Relaxed point defects in SiC (P3m1)

Each is one defect in a periodic cell, named by the atoms that it adds and removes. Nearby atoms may have rearranged, and its site needn't be the most stable one. Unless it was free, the lattice is the bulk crystal's, which may come from another functional.

Cr in place of one Si atom (C90CrSi89, charge -3, atomic moments summing to 3 μB), loosely relaxed in r2SCAN:
180
Lattice="9.2341 0 0 4.6171 7.997 0 0 0 25.182" pbc="T T T"
Si 1.538 2.655 0.002
Si 7.7 2.66 0.014
Si 6.151 5.318 0.003
Si 9.234 5.318 0.002
Si 4.623 7.987 0.015
Si 7.692 7.988 0.002
Si 10.781 7.991 0.003
C 1.631 2.717 1.826
C 7.604 2.743 1.846
C 4.642 7.864 1.844
C 4.619 2.662 1.883
C 3.079 5.328 1.883
C 6.167 5.331 1.89
C 9.236 5.333 1.888
C 7.7 7.989 1.889
C 10.783 7.996 1.894
Si 3.071 1.782 2.498
Si 6.172 1.797 2.505
Cr 9.24 1.776 2.479
Si 4.629 4.449 2.5
Si 7.696 4.429 2.507
Si 10.777 4.428 2.498
Si 6.145 7.107 2.507
Si 9.243 7.11 2.504
Si 12.344 7.104 2.503
C 3.083 1.785 4.409
C 6.165 1.787 4.414
C 4.625 4.449 4.411
C 10.782 4.447 4.409
C 7.7 4.452 4.419
C 6.164 7.111 4.419
C 9.244 7.116 4.413
C 12.324 7.113 4.415
C 9.234 1.781 4.546
Si 3.077 0.006 5.017
Si 6.167 0.007 5.018
Si 9.242 0.021 5.033
Si 4.62 2.667 5.018
Si 7.716 2.666 5.034
Si 10.757 2.66 5.027
Si 3.08 5.335 5.019
Si 6.162 5.337 5.025
Si 9.238 5.329 5.017
C 3.079 0.003 6.924
C 6.157 0.004 6.924
C 1.55 2.675 6.94
C 4.617 2.67 6.925
C 7.681 2.677 6.948
C 3.08 5.333 6.926
C 6.154 5.333 6.931
C 9.235 5.334 6.924
C 4.617 7.984 6.948
Si 1.534 0.89 7.546
Si 4.615 0.891 7.544
Si 7.696 0.891 7.549
Si 9.231 3.552 7.546
Si 7.692 6.22 7.545
Si 10.772 6.22 7.544
Si 3.077 3.556 7.552
Si 6.15 3.556 7.557
Si 4.614 6.218 7.557
C 4.612 0.889 9.449
C 7.689 6.219 9.45
C 10.769 6.219 9.449
C 1.534 0.887 9.452
C 7.689 0.888 9.454
C 3.075 3.555 9.456
C 6.146 3.555 9.459
C 9.228 3.554 9.453
C 4.611 6.215 9.459
Si 3.076 0.003 10.069
Si 6.154 0.003 10.069
Si 9.231 0.002 10.07
Si 4.614 2.669 10.074
Si 7.692 2.669 10.07
Si 10.771 2.669 10.069
Si 6.152 5.333 10.075
Si 9.232 5.334 10.069
Si 12.31 5.333 10.074
C 3.079 0.01 11.96
C 6.156 0.01 11.959
C 9.235 0.01 11.96
C 4.618 2.675 11.962
C 7.696 2.676 11.961
C 10.774 2.676 11.96
C 6.158 5.342 11.963
C 9.235 5.342 11.959
C 12.312 5.342 11.962
Si 3.081 1.791 12.597
Si 6.16 1.791 12.598
Si 9.238 1.791 12.596
Si 4.62 4.457 12.598
Si 7.699 4.457 12.597
Si 10.776 4.457 12.597
Si 6.16 7.123 12.597
Si 9.238 7.123 12.597
Si 12.315 7.123 12.597
C 3.085 1.802 14.486
C 6.163 1.802 14.486
C 9.241 1.803 14.484
C 4.624 4.468 14.486
C 7.702 4.468 14.486
C 10.78 4.468 14.486
C 6.163 7.134 14.485
C 9.241 7.134 14.486
C 12.319 7.134 14.486
Si 3.082 0.02 15.121
Si 6.161 0.021 15.121
Si 9.239 0.021 15.12
Si 4.621 2.686 15.12
Si 7.7 2.686 15.12
Si 10.776 2.686 15.12
Si 6.161 5.352 15.121
Si 9.238 5.351 15.121
Si 12.316 5.352 15.12
C 3.079 0.01 16.999
C 6.157 0.01 16.999
C 9.235 0.011 16.997
C 4.617 2.675 16.998
C 7.696 2.675 16.998
C 10.773 2.675 16.997
C 6.157 5.342 16.998
C 9.235 5.341 16.999
C 12.312 5.341 16.998
Si 1.538 0.894 17.627
Si 4.615 0.893 17.628
Si 7.693 0.893 17.627
Si 3.075 3.558 17.626
Si 6.155 3.558 17.625
Si 9.233 3.559 17.627
Si 4.615 6.226 17.625
Si 7.694 6.225 17.627
Si 10.771 6.225 17.628
C 1.534 0.881 19.51
C 4.613 0.88 19.51
C 7.692 0.881 19.509
C 3.072 3.546 19.506
C 6.154 3.546 19.505
C 9.23 3.546 19.509
C 4.613 6.214 19.505
C 7.691 6.213 19.509
C 10.768 6.213 19.51
Si 3.072 1.765 20.142
Si 6.15 1.765 20.142
Si 9.227 1.765 20.146
Si 4.611 4.431 20.131
Si 7.688 4.431 20.142
Si 10.767 4.431 20.142
Si 6.149 7.096 20.142
Si 9.227 7.096 20.145
Si 12.306 7.096 20.142
C 3.07 1.753 22.031
C 6.147 1.753 22.031
C 9.225 1.754 22.036
C 4.608 4.42 22.01
C 7.685 4.42 22.031
C 10.764 4.42 22.031
C 6.147 7.084 22.031
C 9.224 7.085 22.038
C 12.302 7.086 22.031
Si 1.535 0.867 22.67
Si 4.612 0.871 22.67
Si 7.688 0.868 22.673
Si 3.078 3.538 22.656
Si 6.143 3.536 22.658
Si 9.227 3.537 22.669
Si 4.61 6.193 22.658
Si 7.687 6.199 22.67
Si 10.769 6.2 22.67
C 1.541 0.872 24.542
C 7.694 0.876 24.547
C 3.081 3.544 24.524
C 6.147 3.542 24.527
C 9.231 3.547 24.542
C 4.613 6.2 24.526
C 4.616 0.875 24.553
C 7.69 6.206 24.553
C 10.771 6.208 24.553
Si 4.617 2.662 25.172
Si 3.084 5.318 25.174

Cr in place of one Si atom (C90CrSi89, charge -1, atomic moments summing to 2.3 μB), loosely relaxed in r2SCAN:
180
Lattice="9.2341 0 0 4.6171 7.997 0 0 0 25.182" pbc="T T T"
Si 3.072 0.005 -0.001
Si 6.158 0.005 -0.001
Si 9.233 0.009 0.004
Si 7.697 2.67 -0.002
Si 9.233 5.33 -0.002
C 1.614 2.719 1.834
C 7.63 2.715 1.84
C 3.077 0.005 1.889
C 6.157 0.004 1.889
C 4.621 2.672 1.88
C 3.082 5.339 1.881
C 6.159 5.338 1.882
C 9.235 5.337 1.888
C 4.618 7.925 1.855
Si 3.083 1.789 2.515
Si 6.167 1.788 2.513
Cr 9.25 1.798 2.506
Si 7.689 4.447 2.507
Si 4.623 4.452 2.509
Si 10.784 4.452 2.512
Si 6.148 7.109 2.513
Si 9.236 7.116 2.513
Si 12.325 7.117 2.516
C 3.085 1.784 4.415
C 6.164 1.783 4.415
C 4.624 4.449 4.411
C 7.702 4.445 4.414
C 10.78 4.446 4.415
C 6.161 7.112 4.418
C 9.24 7.114 4.415
C 12.32 7.113 4.418
C 9.242 1.772 4.535
Si 3.078 0.003 5.029
Si 6.162 0.004 5.029
Si 9.238 0.008 5.048
Si 4.621 2.668 5.028
Si 7.708 2.66 5.042
Si 10.769 2.66 5.043
Si 3.08 5.333 5.029
Si 6.162 5.333 5.029
Si 9.237 5.33 5.028
C 1.549 2.67 6.945
C 4.618 2.666 6.926
C 7.687 2.67 6.945
C 3.08 5.328 6.927
C 6.156 5.329 6.928
C 9.235 5.33 6.927
C 4.618 7.981 6.949
C 7.695 7.996 6.927
C 10.774 7.996 6.927
Si 4.615 0.886 7.549
Si 10.772 6.216 7.55
Si 1.535 0.885 7.555
Si 7.695 0.885 7.555
Si 9.232 3.549 7.554
Si 3.079 3.552 7.558
Si 6.152 3.552 7.557
Si 4.616 6.211 7.559
Si 7.693 6.216 7.55
C 1.535 0.881 9.457
C 4.612 0.882 9.451
C 7.69 0.882 9.457
C 3.076 3.548 9.458
C 6.149 3.548 9.458
C 9.23 3.548 9.456
C 4.612 6.209 9.459
C 7.69 6.213 9.452
C 10.769 6.213 9.452
Si 1.538 2.662 10.071
Si 4.615 2.662 10.072
Si 7.693 2.662 10.071
Si 3.076 5.327 10.073
Si 6.154 5.327 10.073
Si 9.233 5.328 10.07
Si 4.615 7.991 10.07
Si 7.694 7.993 10.07
Si 10.771 7.993 10.069
C 1.541 2.665 11.963
C 4.619 2.664 11.964
C 7.697 2.665 11.963
C 3.079 5.331 11.964
C 6.159 5.331 11.963
C 9.236 5.331 11.962
C 4.619 7.996 11.963
C 7.697 7.996 11.962
C 10.775 7.996 11.962
Si 3.082 1.779 12.591
Si 6.16 1.779 12.591
Si 9.238 1.779 12.59
Si 4.621 4.445 12.59
Si 7.7 4.444 12.591
Si 10.777 4.445 12.591
Si 6.161 7.11 12.59
Si 9.238 7.11 12.591
Si 12.316 7.11 12.591
C 3.086 1.784 14.486
C 6.164 1.783 14.486
C 9.242 1.784 14.485
C 4.625 4.45 14.485
C 7.703 4.449 14.486
C 10.781 4.449 14.486
C 6.164 7.115 14.485
C 9.242 7.115 14.486
C 12.32 7.115 14.486
Si 0.005 0.005 15.11
Si 3.083 0.004 15.11
Si 6.161 0.004 15.11
Si 1.544 2.67 15.11
Si 4.622 2.67 15.109
Si 7.7 2.67 15.11
Si 3.083 5.336 15.109
Si 6.161 5.336 15.109
Si 9.239 5.335 15.111
C 0.002 0.004 16.995
C 3.08 0.003 16.997
C 6.159 0.003 16.996
C 1.541 2.669 16.996
C 4.619 2.668 16.995
C 7.698 2.669 16.995
C 3.08 5.334 16.995
C 6.158 5.335 16.995
C 9.236 5.334 16.997
Si 1.538 0.89 17.625
Si 4.617 0.889 17.625
Si 7.695 0.89 17.625
Si 3.077 3.555 17.623
Si 6.156 3.555 17.623
Si 9.233 3.555 17.625
Si 4.617 6.222 17.622
Si 7.694 6.221 17.625
Si 10.773 6.221 17.625
C 1.535 0.888 19.508
C 4.613 0.886 19.507
C 7.692 0.888 19.508
C 3.073 3.552 19.504
C 6.154 3.552 19.504
C 9.23 3.553 19.508
C 4.613 6.221 19.503
C 7.691 6.219 19.507
C 10.769 6.219 19.507
Si 3.072 1.773 20.145
Si 6.149 1.774 20.144
Si 9.228 1.774 20.148
Si 4.611 4.44 20.135
Si 7.688 4.44 20.144
Si 10.767 4.44 20.145
Si 6.15 7.105 20.145
Si 9.228 7.105 20.147
Si 12.306 7.105 20.145
C 3.069 1.771 22.031
C 6.146 1.771 22.03
C 9.224 1.772 22.035
C 4.608 4.439 22.013
C 7.685 4.438 22.03
C 10.764 4.438 22.03
C 6.147 7.103 22.031
C 9.225 7.103 22.036
C 12.302 7.103 22.031
Si 1.534 0.885 22.667
Si 4.61 0.887 22.668
Si 7.686 0.885 22.667
Si 3.078 3.555 22.655
Si 6.143 3.554 22.655
Si 9.227 3.555 22.666
Si 4.61 6.213 22.657
Si 7.687 6.217 22.667
Si 10.768 6.217 22.668
C 1.537 0.89 24.544
C 7.689 0.889 24.543
C 3.081 3.558 24.525
C 6.148 3.556 24.526
C 9.231 3.56 24.541
C 4.613 6.219 24.53
C 4.613 0.888 24.551
C 7.691 6.22 24.552
C 10.769 6.221 24.552
Si 4.617 2.674 25.169
Si 10.77 2.671 25.175
Si 3.082 5.332 25.172
Si 6.15 5.332 25.175

Cr in place of one Si atom (C90CrSi89, atomic moments summing to 1.8 μB), relaxed in r2SCAN:
180
Lattice="9.2341 0 0 4.6171 7.997 0 0 0 25.182" pbc="T T T"
Si 4.616 2.665 -0.002
Si 7.694 2.664 -0.002
Si 10.772 2.671 0.002
Si 6.154 5.331 -0.002
Si 9.233 5.331 0.002
Si 12.311 5.332 0.003
Si 7.699 7.994 0.003
Si 10.773 7.995 0.004
Si 13.846 7.994 0.003
C 3.082 0 1.895
C 6.158 0.001 1.89
C 9.234 0.001 1.896
C 4.618 2.667 1.887
C 7.697 2.667 1.887
C 10.774 2.671 1.894
C 6.157 5.334 1.888
C 9.236 5.334 1.89
C 12.313 5.334 1.89
Si 3.082 1.781 2.52
Si 6.16 1.781 2.518
Si 9.238 1.781 2.521
Si 4.621 4.447 2.517
Si 7.699 4.447 2.518
Si 10.777 4.449 2.521
Si 6.16 7.112 2.521
Si 9.239 7.112 2.522
Si 12.315 7.112 2.523
C 3.085 1.784 4.414
C 6.162 1.784 4.412
C 9.24 1.784 4.415
C 4.624 4.449 4.412
C 7.702 4.449 4.413
C 10.78 4.45 4.415
C 6.163 7.115 4.415
C 9.241 7.115 4.415
C 12.319 7.115 4.416
Si 0.004 0.004 5.037
Si 3.082 0.004 5.036
Si 6.16 0.004 5.036
Si 1.543 2.67 5.036
Si 4.621 2.67 5.035
Si 7.698 2.67 5.035
Si 3.082 5.335 5.036
Si 6.16 5.334 5.035
Si 9.238 5.335 5.036
C 0.001 0.002 6.924
C 3.079 0.002 6.924
C 6.157 0.002 6.923
C 1.54 2.667 6.924
C 4.618 2.667 6.923
C 7.696 2.667 6.923
C 3.079 5.333 6.923
C 6.157 5.333 6.923
C 9.235 5.333 6.924
Si 1.538 0.888 7.555
Si 4.616 0.888 7.554
Si 7.694 0.888 7.554
Si 3.077 3.554 7.554
Si 6.155 3.554 7.554
Si 9.233 3.553 7.554
Si 4.616 6.219 7.554
Si 7.694 6.219 7.554
Si 10.772 6.22 7.553
C 1.535 0.886 9.449
C 4.612 0.885 9.448
C 7.691 0.886 9.448
C 3.073 3.551 9.448
C 6.152 3.551 9.448
C 9.23 3.551 9.448
C 4.613 6.217 9.448
C 7.69 6.217 9.448
C 10.769 6.216 9.447
Si 3.077 -0.001 10.07
Si 6.155 -0.001 10.069
Si 9.233 -0.001 10.071
Si 4.615 2.665 10.07
Si 7.694 2.665 10.07
Si 10.772 2.665 10.071
Si 6.155 5.331 10.071
Si 9.233 5.331 10.07
Si 12.31 5.331 10.07
C 0.002 0.002 11.958
C 3.079 0.002 11.958
C 6.158 0.002 11.957
C 1.541 2.668 11.958
C 4.619 2.668 11.958
C 7.697 2.668 11.958
C 3.079 5.333 11.958
C 6.158 5.333 11.958
C 9.235 5.333 11.958
Si 3.082 1.782 12.589
Si 6.16 1.781 12.588
Si 9.238 1.782 12.589
Si 4.621 4.447 12.589
Si 7.699 4.447 12.589
Si 10.777 4.447 12.589
Si 6.16 7.113 12.589
Si 9.238 7.113 12.588
Si 12.316 7.113 12.588
C 3.086 1.785 14.484
C 6.164 1.784 14.483
C 9.242 1.784 14.484
C 10.78 4.45 14.483
C 4.624 4.45 14.483
C 7.703 4.45 14.484
C 6.164 7.116 14.484
C 9.241 7.116 14.482
C 12.321 7.116 14.482
Si 0.005 0.005 15.108
Si 3.083 0.005 15.108
Si 6.161 0.004 15.105
Si 1.544 2.67 15.108
Si 4.622 2.671 15.107
Si 7.699 2.671 15.108
Si 3.082 5.337 15.105
Si 6.161 5.336 15.108
Si 9.239 5.337 15.106
C 0.004 0.003 16.997
C 3.079 0.002 16.997
C 6.159 0.001 16.992
C 1.54 2.668 16.997
C 4.619 2.668 16.996
C 7.697 2.668 16.997
C 6.158 5.334 16.997
C 9.237 5.334 16.995
C 12.313 5.335 16.993
Si 1.539 0.889 17.624
Si 4.619 0.887 17.617
Si 7.693 0.887 17.618
Si 3.077 3.556 17.617
Si 6.155 3.554 17.622
Si 9.233 3.555 17.621
Si 4.615 6.219 17.619
Si 7.695 6.219 17.621
Si 10.772 6.22 17.622
C 1.536 0.887 19.522
C 4.618 0.883 19.504
C 7.689 0.882 19.504
C 3.074 3.557 19.504
C 6.152 3.551 19.513
C 9.23 3.554 19.508
C 4.61 6.217 19.505
C 7.694 6.215 19.508
C 10.769 6.216 19.511
Si 3.085 1.78 20.129
Si 6.152 1.77 20.141
Si 9.218 1.776 20.137
Si 4.61 4.44 20.142
Si 7.689 4.438 20.146
Si 10.767 4.437 20.143
Si 6.148 7.093 20.138
Si 9.228 7.104 20.142
Si 12.306 7.103 20.143
C 3.135 1.807 22.013
C 6.15 1.769 22.038
C 9.166 1.801 22.016
C 4.609 4.439 22.038
C 7.687 4.437 22.04
C 10.764 4.435 22.04
C 6.146 7.036 22.016
C 9.226 7.1 22.04
C 12.298 7.098 22.04
Cr 1.545 0.893 22.631
Si 4.622 0.875 22.674
Si 7.686 0.875 22.672
Si 3.073 3.563 22.673
Si 6.151 3.55 22.664
Si 9.223 3.559 22.669
Si 4.604 6.216 22.67
Si 7.694 6.208 22.669
Si 10.765 6.213 22.665
C 1.536 0.887 24.603
C 4.617 0.883 24.559
C 7.689 0.883 24.558
C 3.074 3.555 24.558
C 6.152 3.551 24.553
C 9.229 3.554 24.557
C 4.611 6.217 24.557
C 7.692 6.216 24.557
C 10.769 6.217 24.556

Ni in place of one Si atom (C90NiSi89, charge -2, atomic moments summing to 1.6 μB), loosely relaxed in r2SCAN:
180
Lattice="9.2341 0 0 4.6171 7.997 0 0 0 25.182" pbc="T T T"
Si 3.071 0.006 0.008
Si 6.163 0.006 0.008
Si 9.235 0.004 0.028
Si 4.617 2.676 -0.002
Si 7.696 2.67 0.025
Si 10.773 2.668 0.021
Si 3.085 5.33 -0.001
Si 6.15 5.331 0.003
Si 9.235 5.326 0.007
C 1.611 2.711 1.833
C 7.628 2.717 1.838
C 4.623 7.921 1.846
C 3.078 0.003 1.888
C 6.159 0.003 1.889
C 4.62 2.667 1.883
C 6.161 5.337 1.885
C 9.236 5.334 1.887
C 12.312 5.337 1.884
Si 3.061 1.796 2.499
Si 6.184 1.798 2.499
Ni 9.24 1.791 2.547
Si 4.623 4.45 2.5
Si 7.693 4.422 2.496
Si 10.78 4.423 2.497
Si 6.132 7.122 2.499
Si 9.238 7.113 2.507
Si 12.344 7.125 2.5
C 3.08 1.783 4.409
C 6.164 1.783 4.41
C 4.622 4.447 4.409
C 7.699 4.443 4.411
C 10.778 4.444 4.409
C 6.157 7.112 4.412
C 9.238 7.112 4.412
C 12.32 7.113 4.411
C 9.239 1.776 4.568
Si 3.072 0.004 5.014
Si 6.164 0.004 5.015
Si 9.236 0.023 5.033
Si 4.619 2.664 5.014
Si 7.718 2.654 5.032
Si 10.755 2.654 5.03
Si 6.161 5.333 5.016
Si 9.235 5.324 5.014
Si 12.31 5.333 5.015
C 3.078 0 6.924
C 6.157 0 6.924
C 1.552 2.672 6.949
C 4.618 2.667 6.925
C 3.08 5.33 6.926
C 6.155 5.33 6.927
C 9.235 5.33 6.924
C 7.682 2.672 6.952
C 4.617 7.979 6.952
Si 1.533 0.887 7.545
Si 4.615 0.887 7.54
Si 7.695 0.886 7.547
Si 9.232 3.548 7.545
Si 3.079 3.553 7.549
Si 7.692 6.216 7.539
Si 10.772 6.216 7.54
Si 6.152 3.553 7.551
Si 4.615 6.214 7.551
C 1.535 0.884 9.457
C 4.613 0.885 9.452
C 7.69 0.884 9.459
C 3.078 3.552 9.459
C 6.148 3.552 9.461
C 9.23 3.551 9.457
C 4.613 6.211 9.461
C 7.69 6.215 9.451
C 10.77 6.215 9.451
Si 1.539 2.665 10.064
Si 4.616 2.665 10.069
Si 7.693 2.665 10.065
Si 3.078 5.329 10.068
Si 6.154 5.329 10.069
Si 9.233 5.33 10.064
Si 4.616 7.994 10.065
Si 7.694 7.995 10.064
Si 10.771 7.995 10.064
C 6.155 -0.001 11.963
C 1.539 2.665 11.964
C 4.617 2.664 11.966
C 7.695 2.665 11.965
C 6.157 5.331 11.966
C 9.234 5.331 11.963
C 12.311 5.331 11.966
C 4.617 7.996 11.965
C 7.695 7.996 11.963
Si 3.08 1.779 12.589
Si 6.159 1.779 12.589
Si 9.237 1.779 12.588
Si 4.619 4.445 12.589
Si 7.698 4.445 12.589
Si 10.775 4.445 12.589
Si 6.159 7.111 12.589
Si 9.236 7.11 12.588
Si 12.314 7.111 12.589
C 3.083 1.782 14.487
C 6.162 1.782 14.487
C 9.24 1.782 14.486
C 4.622 4.448 14.487
C 7.701 4.448 14.487
C 10.778 4.448 14.486
C 6.161 7.114 14.487
C 9.24 7.114 14.487
C 12.317 7.114 14.487
Si 0.003 0.004 15.11
Si 3.081 0.003 15.111
Si 6.159 0.003 15.111
Si 1.541 2.669 15.11
Si 4.62 2.668 15.11
Si 7.699 2.668 15.11
Si 3.081 5.334 15.11
Si 6.159 5.334 15.11
Si 9.237 5.334 15.111
C 0.002 0.004 16.995
C 3.08 0.003 16.996
C 6.159 0.003 16.997
C 1.541 2.668 16.995
C 4.619 2.668 16.996
C 7.698 2.668 16.995
C 3.08 5.335 16.995
C 6.159 5.335 16.995
C 9.236 5.334 16.996
Si 1.539 0.89 17.629
Si 4.617 0.889 17.629
Si 7.695 0.89 17.629
Si 3.077 3.555 17.626
Si 6.157 3.554 17.626
Si 9.234 3.555 17.629
Si 4.617 6.222 17.626
Si 7.695 6.221 17.629
Si 10.773 6.221 17.629
C 1.537 0.889 19.508
C 4.615 0.888 19.507
C 7.694 0.889 19.507
C 3.075 3.553 19.503
C 6.156 3.553 19.503
C 9.233 3.554 19.507
C 4.615 6.222 19.502
C 7.694 6.22 19.507
C 10.771 6.22 19.507
Si 4.613 4.441 20.14
Si 7.691 4.441 20.15
Si 6.152 7.107 20.15
Si 3.075 1.775 20.151
Si 6.152 1.775 20.15
Si 9.23 1.775 20.154
Si 10.77 4.441 20.151
Si 9.23 7.106 20.152
Si 12.308 7.107 20.15
C 3.072 1.772 22.031
C 6.15 1.772 22.03
C 9.227 1.773 22.034
C 4.611 4.44 22.008
C 7.689 4.439 22.029
C 10.765 4.44 22.03
C 6.15 7.105 22.03
C 9.227 7.104 22.035
C 12.305 7.106 22.03
Si 1.535 0.887 22.68
Si 4.614 0.889 22.676
Si 7.691 0.887 22.681
Si 3.081 3.557 22.664
Si 6.146 3.556 22.665
Si 9.23 3.553 22.68
Si 4.613 6.213 22.666
Si 7.689 6.218 22.676
Si 10.771 6.218 22.676
C 1.536 0.889 24.546
C 7.694 0.89 24.546
C 3.082 3.558 24.522
C 6.147 3.557 24.523
C 9.232 3.555 24.544
C 4.614 6.215 24.525
C 4.615 0.888 24.551
C 7.693 6.22 24.551
C 10.771 6.221 24.55

Ni in place of one Si atom (C90NiSi89, atomic moments summing to 1.5 μB), relaxed in r2SCAN:
180
Lattice="9.2341 0 0 4.6171 7.997 0 0 0 25.182" pbc="T T T"
Si 0.004 0.002 -0.002
Si 3.082 0.001 -0.002
Si 6.16 0.001 0
Si 1.543 2.667 -0.002
Si 4.621 2.667 -0.001
Si 7.699 2.667 -0.002
Si 3.082 5.333 -0.001
Si 6.16 5.333 -0.002
Si 9.239 5.333 -0.001
C 0.004 0.002 1.886
C 3.082 0.002 1.887
C 6.16 0.002 1.887
C 1.543 2.668 1.886
C 4.621 2.668 1.886
C 7.699 2.668 1.886
C 3.082 5.334 1.886
C 6.16 5.333 1.886
C 9.238 5.334 1.887
Si 3.084 1.781 2.516
Si 6.162 1.781 2.516
Si 9.24 1.781 2.516
Si 4.623 4.447 2.516
Si 7.701 4.447 2.516
Si 10.779 4.447 2.516
Si 6.162 7.113 2.516
Si 9.24 7.112 2.516
Si 12.318 7.113 2.516
C 3.084 1.782 4.41
C 6.162 1.782 4.41
C 9.24 1.782 4.41
C 4.623 4.447 4.41
C 7.701 4.447 4.41
C 10.779 4.447 4.41
C 6.162 7.113 4.41
C 9.24 7.113 4.411
C 12.318 7.113 4.411
Si 0.003 0.002 5.033
Si 3.08 0.002 5.033
Si 6.159 0.002 5.033
Si 1.541 2.667 5.032
Si 4.619 2.668 5.033
Si 7.698 2.668 5.033
Si 3.081 5.333 5.033
Si 6.159 5.333 5.033
Si 9.237 5.333 5.032
C 0.001 0.001 6.921
C 3.079 0.001 6.921
C 6.157 0.001 6.921
C 1.54 2.667 6.92
C 4.618 2.667 6.92
C 7.695 2.667 6.921
C 3.079 5.332 6.921
C 6.157 5.332 6.921
C 9.235 5.332 6.921
Si 1.537 0.887 7.55
Si 4.615 0.887 7.55
Si 7.693 0.887 7.55
Si 7.693 6.218 7.55
Si 10.771 6.219 7.55
Si 3.076 3.553 7.55
Si 6.154 3.553 7.55
Si 9.232 3.553 7.55
Si 4.615 6.218 7.55
C 1.534 0.886 9.444
C 4.612 0.886 9.444
C 7.69 0.886 9.444
C 3.073 3.551 9.445
C 6.15 3.551 9.445
C 9.229 3.55 9.445
C 4.612 6.217 9.445
C 7.689 6.216 9.444
C 10.768 6.217 9.445
Si 3.076 -0.001 10.066
Si 6.153 0 10.065
Si 9.232 -0.001 10.066
Si 4.614 2.665 10.068
Si 7.692 2.665 10.067
Si 10.771 2.665 10.067
Si 6.153 5.33 10.067
Si 9.231 5.33 10.065
Si 12.31 5.33 10.066
C 6.154 0.001 11.953
C 9.232 0 11.954
C 4.613 2.664 11.958
C 7.691 2.666 11.955
C 10.77 2.665 11.955
C 3.076 5.33 11.954
C 6.153 5.328 11.955
C 9.231 5.33 11.952
C 7.693 7.996 11.954
Si 3.076 1.778 12.587
Si 6.155 1.779 12.587
Si 9.232 1.781 12.582
Si 4.617 4.443 12.587
Si 7.696 4.444 12.587
Si 10.772 4.446 12.582
Si 6.157 7.107 12.58
Si 9.235 7.109 12.58
Si 12.31 7.109 12.579
C 3.076 1.778 14.483
C 6.157 1.782 14.485
C 9.233 1.783 14.474
C 4.619 4.443 14.484
C 7.699 4.446 14.483
C 10.776 4.451 14.475
C 6.159 7.106 14.472
C 9.242 7.109 14.474
C 12.31 7.109 14.473
Si 0.005 0.003 15.078
Si 6.155 0.002 15.101
Si 4.611 2.663 15.11
Si 7.695 2.668 15.107
Si 10.767 2.665 15.104
Si 3.078 5.332 15.103
Si 6.157 5.33 15.107
Si 9.236 5.333 15.11
Si 7.689 7.994 15.098
C 13.815 7.97 16.949
C 4.612 2.665 17.001
C 7.693 2.676 16.998
C 10.745 2.73 16.973
C 6.162 5.323 16.997
C 9.237 5.334 16.999
C 12.311 5.336 16.995
C 7.729 7.939 16.971
C 10.775 7.995 16.994
Ni 1.543 0.892 17.633
Si 4.601 0.898 17.642
Si 7.702 0.916 17.638
Si 3.074 3.542 17.639
Si 6.151 3.551 17.628
Si 9.23 3.563 17.63
Si 4.639 6.209 17.635
Si 7.698 6.207 17.63
Si 10.769 6.216 17.629
C 4.619 0.89 19.521
C 7.702 0.893 19.517
C 3.08 3.555 19.521
C 6.157 3.553 19.515
C 9.233 3.558 19.517
C 4.624 6.221 19.516
C 7.698 6.215 19.516
C 10.776 6.222 19.515
C 1.548 0.892 19.593
Si 6.156 1.775 20.15
Si 4.616 4.442 20.149
Si 10.771 4.442 20.148
Si 6.164 7.108 20.149
Si 9.232 7.105 20.147
Si 12.315 7.108 20.145
Si 3.078 1.777 20.157
Si 9.24 1.783 20.151
Si 7.695 4.441 20.15
C 6.154 1.773 22.042
C 4.615 4.439 22.042
C 7.692 4.438 22.043
C 10.77 4.439 22.042
C 9.232 7.104 22.041
C 12.311 7.105 22.039
C 3.081 1.777 22.054
C 9.228 1.777 22.052
C 6.155 7.099 22.05
Si 1.54 0.887 22.664
Si 4.619 0.887 22.669
Si 7.695 0.887 22.668
Si 3.079 3.554 22.669
Si 6.156 3.553 22.667
Si 9.233 3.554 22.669
Si 4.618 6.218 22.667
Si 7.696 6.217 22.668
Si 10.774 6.219 22.665
C 1.541 0.888 24.556
C 4.62 0.887 24.556
C 7.696 0.887 24.556
C 3.079 3.555 24.556
C 6.157 3.553 24.554
C 9.236 3.555 24.557
C 4.618 6.219 24.556
C 7.698 6.219 24.556
C 10.775 6.22 24.554
